Relaxed surfaces of ZrGeSi (Cmcm)

Miller indices refer to the conventional cell with roughly a = 3.8 Å, b = 15.0 Å, c = 3.7 Å. A slab's termination, or an adsorbate's site, needn't be the most stable one. Unless it was free, the lattice is the bulk crystal's, which may come from another functional.

A (010) slab with Ge2 beyond the crystal's formula (Ge6Si4Zr4), relaxed in r2SCAN:
14
Lattice="3.7185 0 0 0 3.7608 0 0 0 30.0393" pbc="T T F"
Ge 2.789 0 7.23
Ge 0.93 1.88 7.604
Zr 0.93 0 9.799
Si 2.789 1.88 10.412
Si 0.93 1.88 11.989
Zr 2.789 0 12.816
Ge 0.93 0 15.016
Ge 2.789 1.88 15.023
Zr 0.93 1.88 17.223
Si 2.789 0 18.05
Si 0.93 0 19.628
Zr 2.789 1.88 20.24
Ge 2.789 0 22.435
Ge 0.93 1.88 22.81

A (010) slab with Ge4 beyond the crystal's formula (Ge6Si2Zr2), relaxed in r2SCAN:
10
Lattice="3.7185 0 0 0 3.7608 0 0 0 26.933" pbc="T T F"
Ge 2.789 0 7.874
Ge 0.93 0 9.726
Ge 2.789 1.88 9.722
Zr 0.93 1.88 11.928
Si 2.789 0 12.709
Si 0.93 0 14.224
Zr 2.789 1.88 15.005
Ge 2.789 0 17.207
Ge 0.93 1.88 17.211
Ge 0.93 0 19.059

A (010) slab with Ge2Si2 beyond the crystal's formula (Ge10Si10Zr8), relaxed in r2SCAN:
28
Lattice="3.7185 0 0 0 7.5215 0 0 0 30.0393" pbc="T T F"
Ge 2.789 3.888 7.124
Ge 0.93 1.876 7.548
Ge 2.789 7.439 7.466
Si 0.93 5.653 7.674
Zr 0.93 3.771 9.767
Zr 0.93 7.51 9.825
Si 2.789 1.887 10.401
Si 2.789 5.633 10.43
Si 0.93 1.891 11.987
Si 0.93 5.631 12.001
Zr 2.789 0.003 12.814
Zr 2.789 3.757 12.82
Ge 0.93 0.001 15.015
Ge 2.789 1.88 15.025
Ge 0.93 3.76 15.021
Ge 2.789 5.642 15.018
Zr 0.93 1.877 17.225
Zr 0.93 5.644 17.219
Si 2.789 3.771 18.038
Si 2.789 7.511 18.052
Si 0.93 3.768 19.609
Si 0.93 7.515 19.638
Zr 2.789 1.892 20.214
Zr 2.789 5.631 20.272
Si 2.789 3.749 22.365
Ge 2.789 0.004 22.492
Ge 0.93 1.963 22.573
Ge 0.93 5.514 22.915
